Relaxed structures from a DFT study of the gas-phase reaction MoOCl4 + Si(OOH)(OSiH3)3 → MoO(OOSi(OSiH3)3)Cl3 + HCl; second reactant: a molecular model of a hydroperoxide, surface modeled: silica

They can include metastable forms and fragments. Learned potentials proposed many of the starting structures.

A free molecule (3 Cl, 9 H, 1 Mo, 6 O and 4 Si atoms, singlet), relaxed in ωB97X-D3(BJ):
23
pbc="F F F"
Mo -2.607 -0.213 0.032
Cl -2.191 0.972 1.969
Cl -2.225 -0.989 -2.109
Cl -3.148 1.783 -0.973
O -4.083 -0.819 0.377
O -1.555 -1.654 0.602
O -0.261 -1.959 0.205
Si 0.709 -0.585 0.195
O 1.906 -0.891 -0.818
Si 2.07 -1.037 -2.462
H 1.591 -2.37 -2.89
H 1.272 0.031 -3.114
H 3.507 -0.869 -2.775
O -0.312 0.574 -0.354
Si 0.069 2.125 -0.888
H -0.523 3.113 0.032
H 1.552 2.189 -0.828
H -0.392 2.28 -2.279
O 1.258 -0.223 1.648
Si 0.904 -0.338 3.262
H 2.106 -0.881 3.938
H 0.599 1.014 3.779
H -0.247 -1.251 3.449

The reactants' complex (4 Cl, 10 H, 1 Mo, 6 O and 4 Si atoms, singlet), relaxed in ωB97X-D3(BJ):
25
pbc="F F F"
Mo -3.015 -1.478 0.942
Cl -2.731 0.601 1.812
Cl -2.202 -2.31 2.935
Cl -2.485 -3.512 0.034
Cl -2.926 -0.593 -1.145
O -4.618 -1.67 1.151
O -0.519 -1.276 0.81
H -0.137 -2.086 1.188
O 0.152 -1.178 -0.453
Si 0.886 0.341 -0.436
O 1.835 0.442 0.863
Si 1.633 0.527 2.499
H 1.521 -0.848 3.049
H 2.833 1.188 3.064
H 0.412 1.3 2.827
O 1.725 0.363 -1.805
Si 3.058 -0.316 -2.498
H 3.875 0.769 -3.092
H 2.622 -1.259 -3.555
H 3.844 -1.039 -1.467
O -0.219 1.501 -0.398
Si -1.179 2.423 -1.371
H -0.531 3.747 -1.545
H -1.338 1.774 -2.696
H -2.494 2.59 -0.713
